Relaxed structures from a DFT study of an N vacancy near the interface of pseudomorphic Al0.25Ga0.75N on GaN(0001)

They can include metastable forms and reference structures, such as a clean host or a free molecule. Learned potentials proposed many of the starting structures, and made any amorphous part.

A periodic cell (Al20Ga140N159, charge -1), relaxed in r2SCAN:
319
Lattice="12.7344 0 0 0 11.0283 0 0 0 25.7721" pbc="T T T"
N 12.71 7.39 0.633
N 0.002 1.878 0.724
N 3.18 1.875 0.677
N 6.368 1.865 0.72
N 9.549 1.863 0.674
N 1.59 4.633 0.698
N 4.768 4.61 0.721
N 7.957 4.609 0.725
N 11.153 4.609 0.723
N 3.205 7.391 0.677
N 6.369 7.37 0.667
N 9.548 7.372 0.713
N 1.592 10.135 0.701
N 4.779 10.139 0.707
N 7.96 10.128 0.715
N 11.135 10.139 0.708
Ga 1.596 0.947 1.346
Ga 7.963 0.943 1.349
Ga 4.766 0.952 1.347
Ga 11.139 0.951 1.348
Ga 1.586 6.495 1.276
Ga 4.779 6.453 1.341
Ga 7.953 6.454 1.349
Ga 11.148 6.453 1.342
Ga 3.186 9.219 1.34
Ga 6.365 9.203 1.344
Ga 12.73 9.213 1.33
Ga 0.025 3.717 1.393
Ga 3.16 3.71 1.378
Ga 6.359 3.7 1.373
Ga 9.559 3.693 1.362
Ga 9.552 9.209 1.356
N 1.589 6.586 3.172
N 1.592 0.942 3.291
N 7.96 0.936 3.303
N 4.769 0.954 3.295
N 11.143 0.954 3.296
N 0.057 3.731 3.349
N 3.13 3.727 3.336
N 6.352 3.7 3.325
N 9.566 3.698 3.319
N 4.776 6.443 3.29
N 7.956 6.445 3.299
N 11.144 6.443 3.292
N 3.195 9.241 3.282
N 6.365 9.201 3.296
N 9.551 9.203 3.304
N 12.72 9.238 3.276
Ga 0.013 1.873 3.949
Ga 3.169 1.873 3.95
Ga 6.363 1.855 3.944
Ga 9.553 1.856 3.948
Ga 3.192 7.4 3.899
Ga 6.361 7.357 3.941
Ga 9.555 7.356 3.938
Ga 12.724 7.401 3.902
Ga 1.59 10.132 3.926
Ga 4.778 10.141 3.937
Ga 7.957 10.119 3.938
Ga 11.139 10.14 3.937
Ga 4.732 4.605 3.977
Ga 7.96 4.606 3.951
Ga 11.184 4.604 3.978
Ga 1.599 4.822 4.06
N 3.192 1.762 5.887
N 6.367 1.83 5.897
N 9.548 1.829 5.899
N 12.719 1.757 5.886
N 4.649 4.543 5.93
N 11.264 4.542 5.932
N 7.958 4.569 5.904
N 6.361 7.319 5.893
N 9.555 7.317 5.891
N 3.213 7.381 5.851
N 12.708 7.375 5.854
N 1.59 10.08 5.878
N 4.789 10.098 5.889
N 7.957 10.094 5.893
N 11.127 10.092 5.889
Ga 1.596 6.324 6.248
Ga 1.589 0.876 6.522
Ga 4.782 0.902 6.53
Ga 7.957 0.912 6.529
Ga 11.132 0.897 6.531
Ga 6.313 3.668 6.53
Ga 9.601 3.667 6.531
Ga 4.743 6.397 6.514
Ga 7.958 6.409 6.527
Ga 11.172 6.396 6.515
Ga 3.186 9.181 6.516
Ga 6.364 9.163 6.521
Ga 9.55 9.161 6.521
Ga 12.731 9.177 6.516
Ga 0.254 3.57 6.608
Ga 2.918 3.577 6.602
N 1.591 6.359 8.347
N 1.589 0.886 8.489
N 4.776 0.888 8.49
N 7.956 0.898 8.486
N 11.137 0.886 8.491
N 6.366 3.654 8.488
N 9.547 3.654 8.486
N 4.776 6.407 8.474
N 7.957 6.412 8.484
N 11.139 6.406 8.475
N 0 9.161 8.474
N 3.18 9.161 8.477
N 6.367 9.166 8.479
N 9.547 9.165 8.482
N 3.2 3.634 8.562
N 12.711 3.631 8.571
Ga 3.183 1.799 9.136
Ga 6.362 1.816 9.118
Ga 9.551 1.817 9.116
Ga 12.73 1.795 9.141
Ga 1.589 4.564 9.114
Ga 4.774 4.571 9.119
Ga 7.958 4.572 9.109
Ga 11.136 4.571 9.122
Ga 0.026 7.301 9.053
Ga 3.155 7.3 9.055
Ga 6.36 7.328 9.107
Ga 9.554 7.326 9.11
Ga 1.589 10.079 9.112
Ga 4.773 10.078 9.112
Ga 7.956 10.088 9.112
Ga 11.143 10.076 9.113
N 0.007 7.324 11.034
N 3.173 7.322 11.039
N 3.181 1.807 11.091
N 6.365 1.816 11.079
N 9.55 1.818 11.074
N 12.733 1.803 11.099
N 1.592 4.581 11.084
N 4.777 4.58 11.085
N 7.959 4.576 11.073
N 11.131 4.58 11.087
N 6.365 7.333 11.066
N 9.55 7.33 11.072
N 1.588 10.085 11.073
N 4.776 10.086 11.074
N 7.955 10.092 11.073
N 11.143 10.086 11.074
Ga 1.592 0.89 11.721
Ga 4.774 0.895 11.714
Ga 7.959 0.902 11.709
Ga 11.137 0.894 11.715
Ga 3.183 3.655 11.702
Ga 6.366 3.659 11.7
Ga 9.547 3.657 11.712
Ga 12.731 3.656 11.691
Ga 1.588 6.415 11.703
Ga 4.768 6.418 11.697
Ga 7.955 6.414 11.704
Ga 11.149 6.419 11.697
Ga 0 9.157 11.693
Ga 3.18 9.159 11.682
Ga 6.366 9.168 11.705
Ga 9.548 9.169 11.695
N 12.732 3.662 13.648
N 3.182 9.173 13.639
N 9.548 9.177 13.646
N 1.621 0.919 13.682
N 4.745 0.921 13.677
N 7.988 0.923 13.673
N 11.107 0.921 13.678
N 3.182 3.626 13.672
N 9.547 3.627 13.676
N 6.366 3.662 13.652
N 1.559 6.44 13.67
N 4.803 6.441 13.666
N 7.926 6.438 13.669
N 11.175 6.441 13.666
N 6.366 9.141 13.67
N 12.732 9.137 13.663
Al 3.183 1.825 14.272
Ga 6.366 1.826 14.287
Al 9.548 1.825 14.275
Ga 12.732 1.825 14.284
Ga 1.59 4.582 14.279
Ga 4.773 4.584 14.279
Ga 7.957 4.583 14.285
Ga 11.142 4.584 14.279
Al -0.001 7.34 14.271
Ga 3.182 7.339 14.282
Al 6.365 7.339 14.268
Ga 9.55 7.339 14.28
Ga 1.591 10.09 14.28
Ga 4.772 10.093 14.281
Ga 7.957 10.097 14.284
Ga 11.142 10.093 14.282
N 3.183 1.832 16.168
N 9.549 1.832 16.17
N 6.367 1.868 16.245
N 12.732 1.868 16.244
N 1.559 4.572 16.24
N 4.805 4.572 16.241
N 7.927 4.572 16.244
N 11.172 4.572 16.241
N 6.366 7.346 16.165
N 12.733 7.346 16.167
N 3.183 7.382 16.242
N 9.549 7.382 16.241
N 1.622 10.083 16.241
N 4.742 10.084 16.242
N 7.989 10.086 16.243
N 11.111 10.084 16.242
Ga 1.596 0.917 16.842
Ga 4.768 0.917 16.845
Ga 7.963 0.917 16.848
Ga 11.135 0.917 16.845
Ga 3.182 3.665 16.843
Al 6.366 3.672 16.841
Ga 9.55 3.664 16.845
Al 12.733 3.672 16.839
Ga 1.584 6.431 16.843
Ga 4.78 6.431 16.844
Ga 7.952 6.432 16.844
Ga 11.147 6.431 16.844
Al 3.182 9.185 16.841
Ga 6.366 9.177 16.844
Al 9.549 9.185 16.84
Ga 12.733 9.177 16.845
N 6.366 3.678 18.734
N 12.733 3.678 18.732
N 3.183 9.193 18.733
N 9.549 9.192 18.733
N 1.624 0.941 18.8
N 4.742 0.94 18.803
N 7.991 0.94 18.805
N 11.107 0.94 18.803
N 3.183 3.64 18.801
N 9.549 3.639 18.803
N 1.557 6.454 18.801
N 4.808 6.454 18.802
N 7.925 6.454 18.802
N 11.174 6.454 18.802
N 6.366 9.154 18.802
N 12.732 9.155 18.802
Ga -0.001 1.847 19.407
Al 3.183 1.841 19.406
Ga 6.366 1.848 19.411
Al 9.55 1.841 19.41
Ga 1.585 4.594 19.407
Ga 4.78 4.594 19.407
Ga 7.952 4.594 19.41
Ga 11.147 4.594 19.407
Ga 3.183 7.361 19.407
Al 6.367 7.355 19.407
Ga 9.549 7.361 19.408
Al 12.733 7.355 19.405
Ga 1.596 10.11 19.406
Ga 4.77 10.109 19.408
Ga 7.964 10.108 19.41
Ga 11.134 10.11 19.408
N 3.183 1.848 21.294
N 9.55 1.848 21.298
N 6.368 7.362 21.294
N 12.732 7.362 21.293
N -0.001 1.886 21.364
N 6.367 1.886 21.368
N 1.558 4.585 21.363
N 4.809 4.584 21.363
N 7.925 4.585 21.367
N 11.174 4.584 21.363
N 3.185 7.401 21.363
N 9.549 7.4 21.364
N 1.624 10.103 21.361
N 4.744 10.102 21.364
N 7.991 10.1 21.366
N 11.106 10.102 21.364
Ga 1.597 0.936 21.975
Ga 4.768 0.935 21.976
Ga 7.965 0.933 21.977
Ga 11.136 0.935 21.976
Ga 3.183 3.679 21.972
Al 6.367 3.687 21.978
Ga 9.55 3.679 21.978
Al 12.733 3.687 21.972
Ga 1.584 6.448 21.968
Ga 4.784 6.445 21.969
Ga 7.952 6.446 21.976
Ga 11.146 6.444 21.97
Al 3.184 9.204 21.966
Ga 6.367 9.192 21.973
Al 9.549 9.2 21.974
Ga 12.733 9.196 21.966
N 1.626 0.962 23.929
N 4.739 0.961 23.93
N 7.993 0.956 23.932
N 11.108 0.961 23.93
N 3.183 3.654 23.923
N 6.366 3.693 23.869
N 9.551 3.653 23.933
N 12.733 3.694 23.86
N 1.556 6.475 23.919
N 4.816 6.465 23.92
N 7.924 6.466 23.93
N 11.172 6.465 23.92
N 3.185 9.215 23.853
N 6.367 9.165 23.927
N 9.549 9.205 23.864
N 12.731 9.174 23.915
Ga 0 1.867 24.546
Ga 6.367 1.861 24.543
Ga 1.587 4.611 24.53
Ga 4.775 4.607 24.543
Ga 7.954 4.607 24.546
Ga 11.15 4.607 24.544
Ga 3.192 7.38 24.513
Al 6.367 7.367 24.544
Ga 9.55 7.371 24.537
Al 12.725 7.375 24.523
Ga 1.595 10.128 24.528
Ga 4.772 10.128 24.533
Ga 7.962 10.123 24.539
Ga 11.136 10.127 24.534
Al 3.182 1.862 24.552
Al 9.55 1.857 24.551

A periodic cell (Al20Ga140N159, net moment 1 μB), relaxed in r2SCAN:
319
Lattice="12.7344 0 0 0 11.0283 0 0 0 25.7721" pbc="T T T"
N 0.012 1.842 0.721
N 3.194 1.816 0.653
N 6.377 1.831 0.709
N 9.564 1.832 0.671
N 1.609 4.583 0.707
N 4.8 4.592 0.697
N 7.974 4.589 0.711
N 11.165 4.587 0.723
N 0.014 7.34 0.678
N 3.185 7.341 0.719
N 6.375 7.346 0.666
N 9.56 7.351 0.715
N 1.601 10.099 0.716
N 4.779 10.093 0.713
N 7.969 10.102 0.713
N 11.152 10.106 0.718
Ga 1.605 0.914 1.338
Ga 4.782 0.908 1.331
Ga 7.975 0.917 1.337
Ga 11.152 0.921 1.347
Ga 3.211 3.652 1.298
Ga 6.384 3.668 1.342
Ga 9.566 3.665 1.34
Ga 4.788 6.43 1.336
Ga 7.962 6.431 1.338
Ga 11.155 6.431 1.342
Ga 0.008 9.176 1.342
Ga 6.375 9.177 1.338
Ga 0.027 3.677 1.367
Ga 1.596 6.412 1.354
Ga 3.188 9.177 1.357
Ga 9.56 9.188 1.353
N 3.253 3.63 3.233
N 1.597 0.913 3.294
N 4.791 0.894 3.287
N 7.974 0.916 3.293
N 11.161 0.927 3.306
N 0.045 3.692 3.335
N 6.394 3.666 3.292
N 9.572 3.672 3.295
N 1.594 6.388 3.326
N 4.777 6.429 3.292
N 7.962 6.431 3.294
N 11.145 6.434 3.295
N 0.006 9.177 3.297
N 3.181 9.168 3.312
N 6.374 9.179 3.294
N 9.559 9.193 3.305
Ga 3.203 1.812 3.913
Ga 6.377 1.827 3.925
Ga 9.562 1.838 3.937
Ga 4.804 4.587 3.909
Ga 7.977 4.592 3.931
Ga 11.16 4.599 3.937
Ga 0.003 7.339 3.94
Ga 6.368 7.345 3.934
Ga 9.552 7.353 3.933
Ga 1.592 10.103 3.935
Ga 4.778 10.089 3.933
Ga 7.962 10.107 3.932
Ga 11.153 10.113 3.936
Ga 0.019 1.853 3.953
Ga 1.699 4.535 3.981
Ga 3.174 7.326 3.951
N 3.185 1.824 5.867
N 6.361 1.831 5.881
N 9.548 1.847 5.891
N 0.022 1.929 5.911
N 4.781 4.597 5.864
N 7.949 4.599 5.886
N 11.112 4.618 5.886
N 3.108 7.29 5.909
N 6.342 7.351 5.888
N 9.528 7.37 5.888
N 12.697 7.373 5.888
N 1.578 10.12 5.89
N 4.752 10.087 5.889
N 7.947 10.113 5.887
N 11.143 10.143 5.892
Ga 3.132 3.702 6.391
Ga 1.584 0.937 6.523
Ga 4.77 0.908 6.519
Ga 7.956 0.921 6.523
Ga 11.156 0.963 6.529
Ga 6.359 3.669 6.519
Ga 9.539 3.682 6.528
Ga 4.746 6.427 6.52
Ga 7.94 6.438 6.523
Ga 11.112 6.451 6.529
Ga 3.15 9.162 6.526
Ga 6.355 9.188 6.525
Ga 9.546 9.21 6.524
Ga 12.723 9.206 6.53
Ga 0.024 3.82 6.569
Ga 1.476 6.343 6.567
N 3.141 3.697 8.396
N 1.578 0.924 8.475
N 4.762 0.926 8.471
N 7.948 0.925 8.478
N 11.133 0.929 8.481
N 6.348 3.679 8.474
N 9.534 3.684 8.482
N 12.711 3.682 8.523
N 1.573 6.447 8.519
N 4.759 6.439 8.473
N 7.943 6.439 8.477
N 11.123 6.443 8.484
N 3.17 9.193 8.48
N 6.354 9.196 8.479
N 9.539 9.2 8.481
N 12.721 9.199 8.483
Ga 6.354 1.841 9.112
Ga 9.539 1.846 9.117
Ga 12.723 1.84 9.122
Ga 3.167 1.859 9.082
Ga 1.576 4.604 9.127
Ga 4.743 4.597 9.084
Ga 7.94 4.602 9.115
Ga 11.117 4.609 9.131
Ga 3.172 7.358 9.12
Ga 6.351 7.356 9.112
Ga 9.532 7.361 9.118
Ga 12.711 7.365 9.129
Ga 1.58 10.116 9.117
Ga 4.761 10.116 9.111
Ga 7.945 10.116 9.116
Ga 11.131 10.12 9.117
N 3.173 1.851 11.044
N 4.755 4.597 11.049
N 6.357 1.84 11.067
N 9.54 1.843 11.069
N 12.724 1.838 11.078
N 1.586 4.6 11.08
N 7.947 4.601 11.07
N 11.125 4.604 11.084
N 3.174 7.355 11.076
N 6.354 7.356 11.065
N 9.537 7.356 11.074
N 12.719 7.36 11.078
N 1.58 10.117 11.072
N 4.766 10.117 11.068
N 7.945 10.116 11.072
N 11.133 10.117 11.073
Ga 1.588 0.928 11.706
Ga 4.76 0.928 11.7
Ga 7.949 0.925 11.71
Ga 11.13 0.925 11.714
Ga 3.174 3.678 11.711
Ga 6.35 3.681 11.69
Ga 9.535 3.679 11.714
Ga 12.722 3.68 11.701
Ga 1.58 6.44 11.712
Ga 4.765 6.434 11.704
Ga 7.944 6.439 11.71
Ga 11.129 6.442 11.719
Ga 3.174 9.196 11.7
Ga 6.355 9.193 11.708
Ga 9.539 9.196 11.701
Ga 12.724 9.197 11.715
N 6.357 3.68 13.64
N 12.726 3.68 13.649
N 3.176 9.193 13.647
N 9.543 9.194 13.648
N 1.618 0.941 13.667
N 4.735 0.941 13.663
N 7.982 0.94 13.67
N 11.104 0.94 13.673
N 3.177 3.642 13.67
N 9.541 3.643 13.673
N 1.553 6.454 13.672
N 4.799 6.451 13.666
N 7.92 6.454 13.67
N 11.165 6.456 13.677
N 6.359 9.157 13.668
N 12.727 9.159 13.674
Al 3.178 1.841 14.274
Ga 6.358 1.842 14.283
Al 9.543 1.841 14.276
Ga 12.729 1.841 14.286
Ga 1.584 4.598 14.287
Ga 4.769 4.597 14.287
Ga 7.949 4.598 14.286
Ga 11.135 4.598 14.289
Ga 3.177 7.355 14.285
Al 6.359 7.354 14.272
Ga 9.542 7.356 14.29
Al 12.728 7.356 14.276
Ga 1.586 10.114 14.287
Ga 4.768 10.113 14.284
Ga 7.951 10.112 14.287
Ga 11.135 10.112 14.29
N 3.18 1.839 16.168
N 9.547 1.839 16.169
N 6.363 1.875 16.24
N 12.731 1.874 16.243
N 1.558 4.578 16.243
N 4.803 4.578 16.243
N 7.923 4.578 16.242
N 11.17 4.578 16.245
N 3.18 7.389 16.242
N 6.363 7.353 16.167
N 9.546 7.389 16.245
N 12.731 7.354 16.17
N 1.619 10.093 16.243
N 4.741 10.093 16.241
N 7.986 10.092 16.243
N 11.108 10.092 16.245
Ga 1.595 0.923 16.848
Ga 4.766 0.923 16.847
Ga 7.961 0.923 16.847
Ga 11.133 0.923 16.849
Ga 3.18 3.67 16.848
Al 6.364 3.676 16.843
Ga 9.547 3.67 16.848
Al 12.731 3.677 16.844
Ga 1.583 6.437 16.848
Ga 4.778 6.438 16.847
Ga 7.949 6.437 16.848
Ga 11.145 6.438 16.849
Al 3.18 9.191 16.842
Ga 6.363 9.184 16.847
Al 9.547 9.191 16.845
Ga 12.731 9.184 16.849
N 0 3.675 18.736
N 6.367 3.675 18.735
N 3.183 9.189 18.734
N 9.551 9.189 18.737
N 1.625 0.937 18.805
N 4.743 0.936 18.804
N 7.993 0.937 18.804
N 11.11 0.937 18.805
N 3.184 3.636 18.805
N 9.551 3.637 18.805
N 1.559 6.451 18.805
N 4.809 6.451 18.804
N 7.926 6.451 18.805
N 11.176 6.451 18.806
N 0 9.151 18.806
N 6.367 9.151 18.804
Ga 0 1.843 19.41
Al 3.184 1.836 19.409
Ga 6.368 1.843 19.409
Al 9.552 1.837 19.409
Ga 1.587 4.59 19.41
Ga 4.782 4.59 19.409
Ga 7.954 4.59 19.41
Ga 11.149 4.591 19.411
Al 0 7.351 19.41
Ga 3.184 7.357 19.409
Al 6.368 7.351 19.408
Ga 9.552 7.357 19.411
Ga 1.598 10.104 19.41
Ga 4.77 10.104 19.409
Ga 7.965 10.105 19.41
Ga 11.137 10.105 19.412
N 3.187 1.833 21.298
N 9.556 1.835 21.299
N 0.003 7.349 21.299
N 6.372 7.349 21.297
N 0.004 1.873 21.368
N 6.372 1.872 21.366
N 1.563 4.573 21.368
N 4.813 4.573 21.367
N 7.932 4.573 21.367
N 11.18 4.574 21.369
N 3.186 7.387 21.366
N 9.556 7.387 21.37
N 1.628 10.086 21.369
N 4.746 10.085 21.367
N 7.996 10.087 21.368
N 11.114 10.087 21.37
Ga 1.601 0.918 21.972
Ga 4.774 0.917 21.969
Ga 7.971 0.919 21.973
Ga 11.141 0.92 21.975
Al 0.004 3.672 21.973
Ga 3.188 3.664 21.97
Al 6.373 3.672 21.97
Ga 9.557 3.665 21.974
Ga 1.589 6.434 21.972
Ga 4.785 6.435 21.97
Ga 7.957 6.434 21.972
Ga 11.154 6.433 21.976
Ga 0.003 9.178 21.976
Al 3.187 9.186 21.974
Ga 6.371 9.179 21.972
Al 9.555 9.187 21.975
N 1.63 0.932 23.928
N 4.75 0.93 23.924
N 8.004 0.934 23.929
N 11.117 0.935 23.932
N 3.193 3.628 23.927
N 9.562 3.631 23.932
N 0.008 3.671 23.866
N 6.379 3.67 23.861
N 1.563 6.447 23.929
N 7.931 6.449 23.929
N 11.185 6.448 23.934
N 4.816 6.452 23.926
N 0.006 9.143 23.934
N 6.374 9.145 23.928
N 3.188 9.183 23.867
N 9.559 9.186 23.868
Ga 0.008 1.84 24.537
Al 3.192 1.826 24.531
Ga 6.375 1.836 24.528
Al 9.56 1.833 24.544
Ga 1.596 4.587 24.528
Ga 4.793 4.59 24.521
Ga 7.966 4.588 24.531
Ga 11.158 4.587 24.539
Al 0.009 7.345 24.548
Ga 3.188 7.349 24.536
Al 6.374 7.347 24.54
Ga 9.558 7.352 24.534
Ga 1.602 10.1 24.535
Ga 4.777 10.098 24.532
Ga 7.97 10.102 24.533
Ga 11.146 10.103 24.537

A periodic cell (Al20Ga140N159, charge +2, net moment 1 μB), relaxed in r2SCAN:
319
Lattice="12.7344 0 0 0 11.0283 0 0 0 25.7721" pbc="T T T"
N 3.184 1.831 0.663
N 6.367 1.84 0.709
N 9.549 1.838 0.664
N 12.731 1.832 0.708
N 1.589 4.594 0.733
N 4.783 4.597 0.708
N 7.956 4.595 0.708
N 11.136 4.597 0.708
N 3.188 7.359 0.708
N 6.367 7.353 0.663
N 9.548 7.355 0.708
N 12.727 7.357 0.663
N 1.592 10.107 0.709
N 4.774 10.108 0.708
N 7.96 10.108 0.707
N 11.138 10.108 0.709
Ga 1.595 0.917 1.318
Ga 4.777 0.917 1.32
Ga 7.962 0.919 1.322
Ga 11.129 0.917 1.32
Ga 3.205 3.658 1.28
Ga 6.373 3.674 1.332
Ga 9.543 3.668 1.32
Ga 12.71 3.663 1.294
Ga 4.786 6.439 1.319
Ga 7.953 6.437 1.322
Ga 11.139 6.439 1.319
Ga 1.586 6.461 1.28
Ga 3.186 9.197 1.332
Ga 6.369 9.184 1.322
Ga 9.546 9.19 1.333
Ga 12.73 9.191 1.32
N 1.592 0.919 3.288
N 4.772 0.921 3.288
N 7.96 0.92 3.287
N 11.139 0.921 3.288
N 3.196 3.666 3.29
N 6.366 3.675 3.295
N 9.55 3.673 3.288
N 12.721 3.669 3.299
N 1.589 6.449 3.29
N 4.777 6.435 3.287
N 7.956 6.435 3.286
N 11.143 6.434 3.287
N -0.001 9.188 3.288
N 3.182 9.19 3.295
N 6.367 9.188 3.286
N 9.549 9.19 3.293
Ga 1.593 4.596 3.631
Ga 3.184 1.82 3.913
Ga 6.37 1.836 3.917
Ga 9.546 1.836 3.921
Ga 12.732 1.819 3.909
Ga 4.79 4.605 3.908
Ga 7.959 4.599 3.912
Ga 11.125 4.604 3.909
Ga 3.199 7.36 3.909
Ga 6.372 7.356 3.921
Ga 9.544 7.355 3.918
Ga 12.717 7.36 3.912
Ga 1.59 10.106 3.917
Ga 4.781 10.108 3.912
Ga 7.957 10.11 3.918
Ga 11.137 10.108 3.912
N 0.007 1.836 5.874
N 3.174 1.837 5.875
N 6.364 1.84 5.878
N 9.551 1.84 5.88
N 4.769 4.604 5.873
N 7.958 4.602 5.874
N 11.145 4.604 5.873
N 3.186 7.344 5.873
N 12.729 7.344 5.875
N 6.363 7.351 5.88
N 9.552 7.35 5.878
N 1.59 10.109 5.879
N 4.775 10.107 5.874
N 7.957 10.109 5.877
N 11.141 10.106 5.874
Ga 1.59 0.909 6.535
Ga 4.797 0.901 6.526
Ga 7.957 0.913 6.522
Ga 11.118 0.9 6.526
Ga 6.391 3.669 6.526
Ga 9.524 3.669 6.526
Ga 4.787 6.441 6.534
Ga 7.958 6.439 6.523
Ga 11.127 6.441 6.535
Ga 3.19 9.214 6.527
Ga 6.373 9.189 6.523
Ga 9.542 9.188 6.522
Ga 12.725 9.214 6.527
Ga 3.332 3.591 6.584
Ga 12.58 3.588 6.585
Ga 1.591 6.604 6.584
N 1.59 0.915 8.475
N 4.772 0.92 8.47
N 7.957 0.921 8.471
N 11.143 0.92 8.47
N -0.001 3.676 8.479
N 3.181 3.676 8.476
N 6.363 3.677 8.472
N 9.551 3.677 8.47
N 1.59 6.431 8.476
N 4.775 6.434 8.475
N 7.958 6.433 8.472
N 11.139 6.433 8.475
N 3.182 9.187 8.473
N 6.365 9.192 8.471
N 9.549 9.191 8.473
N 12.733 9.187 8.471
Ga -0.001 1.814 9.139
Ga 3.181 1.816 9.136
Ga 6.369 1.836 9.125
Ga 9.546 1.837 9.122
Ga 1.591 4.595 9.128
Ga 4.791 4.608 9.138
Ga 7.959 4.6 9.125
Ga 11.121 4.608 9.139
Ga 3.203 7.358 9.139
Ga 6.373 7.358 9.123
Ga 9.542 7.356 9.125
Ga 12.713 7.36 9.136
Ga 1.589 10.102 9.129
Ga 4.78 10.108 9.125
Ga 7.956 10.112 9.122
Ga 11.137 10.108 9.125
N -0.001 1.836 11.073
N 3.182 1.839 11.067
N 6.365 1.836 11.068
N 9.55 1.838 11.063
N 1.593 4.596 11.061
N 4.771 4.596 11.072
N 7.96 4.596 11.069
N 11.14 4.596 11.072
N 3.182 7.349 11.073
N 9.55 7.349 11.069
N 0 7.351 11.068
N 6.365 7.352 11.064
N 1.588 10.11 11.07
N 4.775 10.111 11.069
N 7.955 10.111 11.068
N 11.145 10.111 11.069
Ga 1.592 0.918 11.727
Ga 4.776 0.919 11.723
Ga 7.959 0.919 11.719
Ga 11.136 0.918 11.723
Ga 3.183 3.674 11.725
Ga 6.368 3.674 11.712
Ga 9.546 3.672 11.723
Ga 12.732 3.676 11.714
Ga 1.589 6.434 11.725
Ga 4.779 6.436 11.726
Ga 7.956 6.434 11.721
Ga 11.139 6.436 11.726
Ga 3.183 9.193 11.713
Ga 6.367 9.189 11.72
Ga 9.548 9.191 11.709
Ga 12.732 9.191 11.725
N -0.001 3.676 13.648
N 6.365 3.676 13.648
N 3.182 9.19 13.649
N 9.549 9.19 13.647
N 1.621 0.937 13.672
N 4.743 0.937 13.671
N 7.989 0.937 13.669
N 11.111 0.937 13.671
N 3.181 3.641 13.67
N 9.549 3.641 13.671
N 1.559 6.45 13.671
N 4.804 6.451 13.672
N 7.926 6.451 13.67
N 11.172 6.451 13.672
N 6.365 9.155 13.67
N 12.733 9.154 13.672
Al 3.183 1.838 14.284
Ga 6.367 1.838 14.296
Al 9.549 1.838 14.282
Ga 12.732 1.838 14.298
Ga 1.59 4.595 14.3
Ga 4.775 4.595 14.297
Ga 7.957 4.595 14.297
Ga 11.141 4.595 14.297
Ga 3.182 7.353 14.298
Al 6.367 7.353 14.283
Ga 9.549 7.353 14.296
Al 12.733 7.352 14.284
Ga 1.591 10.108 14.299
Ga 4.774 10.109 14.297
Ga 7.958 10.109 14.295
Ga 11.14 10.109 14.297
N 3.182 1.839 16.172
N 9.55 1.838 16.171
N -0.001 1.874 16.247
N 6.366 1.874 16.246
N 1.56 4.577 16.247
N 4.804 4.577 16.246
N 7.927 4.577 16.246
N 11.172 4.577 16.246
N -0.001 7.352 16.172
N 3.182 7.388 16.247
N 6.366 7.352 16.171
N 9.55 7.388 16.246
N 1.621 10.092 16.247
N 4.743 10.091 16.246
N 7.989 10.091 16.245
N 11.111 10.091 16.246
Al 6.366 3.676 16.849
Al 3.182 9.19 16.85
Al 9.549 9.19 16.848
Ga 1.597 0.923 16.855
Ga 4.768 0.923 16.854
Ga 7.964 0.923 16.853
Ga 11.135 0.923 16.854
Ga 3.182 3.669 16.855
Ga 9.549 3.669 16.854
Al 12.733 3.676 16.851
Ga 1.584 6.437 16.855
Ga 4.781 6.437 16.854
Ga 7.951 6.437 16.853
Ga 11.147 6.437 16.854
Ga 6.366 9.183 16.853
Ga 12.733 9.183 16.854
N -0.001 3.676 18.741
N 6.365 3.676 18.739
N 3.182 9.19 18.739
N 9.549 9.19 18.738
N 1.623 0.939 18.809
N 4.741 0.938 18.808
N 7.991 0.938 18.807
N 11.109 0.938 18.808
N 3.182 3.638 18.81
N 9.55 3.638 18.808
N 1.558 6.452 18.81
N 4.807 6.452 18.809
N 7.925 6.452 18.807
N 11.174 6.452 18.809
N 6.366 9.152 18.807
N 12.733 9.152 18.809
Al 3.183 1.838 19.41
Ga 6.366 1.844 19.409
Al 9.549 1.838 19.409
Ga 12.733 1.845 19.411
Ga 1.585 4.592 19.413
Ga 4.78 4.592 19.411
Ga 7.952 4.592 19.409
Ga 11.147 4.592 19.411
Al -0.001 7.352 19.41
Ga 3.182 7.359 19.411
Al 6.366 7.352 19.409
Ga 9.549 7.359 19.409
Ga 1.596 10.106 19.41
Ga 4.769 10.106 19.409
Ga 7.963 10.106 19.409
Ga 11.135 10.106 19.409
N 3.183 1.839 21.302
N 9.549 1.838 21.299
N -0.001 7.352 21.302
N 6.366 7.352 21.299
N 6.366 1.876 21.369
N 12.733 1.876 21.372
N 1.558 4.576 21.375
N 4.806 4.576 21.372
N 7.925 4.576 21.369
N 11.174 4.576 21.372
N 3.182 7.39 21.372
N 9.549 7.39 21.369
N 1.623 10.09 21.37
N 4.742 10.09 21.369
N 7.99 10.09 21.369
N 11.108 10.09 21.369
Ga 1.597 0.922 21.964
Ga 4.77 0.922 21.964
Ga 7.964 0.922 21.965
Ga 11.133 0.922 21.964
Ga 3.183 3.669 21.967
Al 6.367 3.675 21.966
Ga 9.548 3.668 21.964
Al 12.732 3.676 21.97
Ga 1.584 6.437 21.967
Ga 4.782 6.438 21.964
Ga 7.952 6.437 21.965
Ga 11.146 6.437 21.964
Al 3.183 9.191 21.967
Ga 6.367 9.183 21.965
Al 9.549 9.19 21.967
Ga 12.732 9.184 21.964
N 1.625 0.938 23.929
N 4.741 0.938 23.928
N 7.992 0.939 23.928
N 11.105 0.938 23.928
N 3.182 3.636 23.937
N 9.548 3.635 23.928
N 6.367 3.675 23.864
N 12.733 3.676 23.873
N 1.556 6.453 23.937
N 4.811 6.454 23.928
N 7.923 6.453 23.928
N 11.174 6.454 23.928
N 3.183 9.192 23.865
N 6.366 9.15 23.927
N 9.549 9.19 23.864
N 12.732 9.151 23.928
Al 3.184 1.832 24.524
Ga 6.368 1.841 24.518
Al 9.548 1.838 24.529
Ga 12.731 1.836 24.512
Ga 1.587 4.593 24.516
Ga 4.784 4.595 24.512
Ga 7.954 4.594 24.518
Ga 11.138 4.596 24.512
Ga 3.188 7.36 24.512
Al 6.369 7.354 24.529
Ga 9.547 7.358 24.518
Al 12.729 7.356 24.524
Ga 1.594 10.106 24.517
Ga 4.773 10.107 24.518
Ga 7.961 10.108 24.519
Ga 11.135 10.107 24.518
